Relaxed structures: LaPt4

Superlattices of LaPt4 and CePt4 were built with (001) interfaces. Each has n planes of La and then n of Ce, and n was varied. Each stands free: its atoms and lattice relaxed, so the two kinds of layer share one in-plane lattice. The two pure crystals are given unstrained, in the same structure.

LaPt4 (I4/mmm), relaxed in r2SCAN (VASP):
{"group": "I4/mmm", "cell": {"a": 6.449, "c": 4.615}, "sites": [["La", "2a", 0, 0, 0], ["Pt", "8j", 0, 0.3018, 0.5]]}

LaPt4 (I4/mmm), relaxed in optPBE-vdW (VASP):
{"group": "I4/mmm", "cell": {"a": 6.513, "c": 4.668}, "sites": [["La", "2a", 0, 0, 0], ["Pt", "8j", 0, 0.3014, 0.5]]}

LaPt4 (I4/mmm), relaxed in LDA+SOC (our DFT code):
{"group": "I4/mmm", "cell": {"a": 6.35, "c": 4.521}, "sites": [["La", "2a", 0, 0, 0], ["Pt", "8j", 0, 0.3015, 0.5]]}

LaPt4 (I4/mmm), relaxed in LAK (VASP):
{"group": "I4/mmm", "cell": {"a": 6.493, "c": 4.829}, "sites": [["La", "2a", 0, 0, 0], ["Pt", "8j", 0, 0.3004, 0.5]]}

LaPt4 (I4/mmm), relaxed in HSE03 (our DFT code):
{"group": "I4/mmm", "cell": {"a": 6.456, "c": 4.575}, "sites": [["La", "2a", 0, 0, 0], ["Pt", "8j", 0, 0.3016, 0.5]]}

LaCePt8 (P4/mmm), 1 + 1 superlattice, relaxed in PBEsol (VASP):
{"group": "P4/mmm", "cell": {"a": 6.399, "c": 4.466}, "sites": [["Ce", "1a", 0, 0, 0], ["La", "1d", 0.5, 0.5, 0.5], ["Pt", "4m", 0, 0.2986, 0.5], ["Pt", "4n", 0.1979, 0.5, 0]]}

LaCePt8 (P4/mmm), 1 + 1 superlattice, relaxed in optPBE-vdW (VASP):
{"group": "P4/mmm", "cell": {"a": 6.508, "c": 4.589}, "sites": [["Ce", "1a", 0, 0, 0], ["La", "1d", 0.5, 0.5, 0.5], ["Pt", "4m", 0, 0.2981, 0.5], ["Pt", "4n", 0.1982, 0.5, 0]]}

LaCePt8 (P4/mmm), 1 + 1 superlattice, relaxed in LDA+SOC (our DFT code):
{"group": "P4/mmm", "cell": {"a": 6.348, "c": 4.447}, "sites": [["Ce", "1a", 0, 0, 0], ["La", "1d", 0.5, 0.5, 0.5], ["Pt", "4m", 0, 0.2989, 0.5], ["Pt", "4n", 0.1982, 0.5, 0]]}

LaCePt8 (P4/mmm), 1 + 1 superlattice, relaxed in LAK (VASP):
{"group": "P4/mmm", "cell": {"a": 6.498, "c": 4.705}, "sites": [["Ce", "1a", 0, 0, 0], ["La", "1d", 0.5, 0.5, 0.5], ["Pt", "4m", 0, 0.2965, 0.5], ["Pt", "4n", 0.1982, 0.5, 0]]}

LaCePt8 (P4/mmm), 1 + 1 superlattice, relaxed in HSE06 (our DFT code):
{"group": "P4/mmm", "cell": {"a": 6.463, "c": 4.451}, "sites": [["Ce", "1a", 0, 0, 0], ["La", "1d", 0.5, 0.5, 0.5], ["Pt", "4m", 0, 0.2965, 0.5], ["Pt", "4n", 0.1976, 0.5, 0]]}

LaCePt8 (P4/mmm), 1 + 1 superlattice, relaxed in HSE03 (our DFT code):
{"group": "P4/mmm", "cell": {"a": 6.462, "c": 4.463}, "sites": [["Ce", "1a", 0, 0, 0], ["La", "1d", 0.5, 0.5, 0.5], ["Pt", "4m", 0, 0.2965, 0.5], ["Pt", "4n", 0.1975, 0.5, 0]]}

LaCePt8 (P4/nmm), 2 + 2 superlattice, relaxed in PBEsol (VASP):
{"group": "P4/nmm", "origin": 2, "cell": {"a": 6.394, "c": 8.956}, "sites": [["Ce", "2c", 0.25, 0.25, 0.1252], ["La", "2c", 0.25, 0.25, 0.6232], ["Pt", "8i", 0.0499, 0.75, 0.1202], ["Pt", "8i", 0.0506, 0.75, 0.6315]]}

LaCePt8 (P4/nmm), 2 + 2 superlattice, relaxed in LDA+SOC (our DFT code):
{"group": "P4/nmm", "origin": 2, "cell": {"a": 6.345, "c": 8.913}, "sites": [["Ce", "2c", 0.25, 0.25, 0.1251], ["La", "2c", 0.25, 0.25, 0.6235], ["Pt", "8i", 0.0499, 0.75, 0.1207], ["Pt", "8i", 0.0506, 0.75, 0.6308]]}

CePt4 (I4/mmm), relaxed in PBEsol (VASP):
{"group": "I4/mmm", "cell": {"a": 6.397, "c": 4.389}, "sites": [["Ce", "2a", 0, 0, 0], ["Pt", "8j", 0, 0.2992, 0.5]]}

CePt4 (I4/mmm), relaxed in optPBE-vdW (VASP):
{"group": "I4/mmm", "cell": {"a": 6.517, "c": 4.49}, "sites": [["Ce", "2a", 0, 0, 0], ["Pt", "8j", 0, 0.2988, 0.5]]}

CePt4 (I4/mmm), relaxed in LDA+SOC (our DFT code):
{"group": "I4/mmm", "cell": {"a": 6.349, "c": 4.372}, "sites": [["Ce", "2a", 0, 0, 0], ["Pt", "8j", 0, 0.2993, 0.5]]}
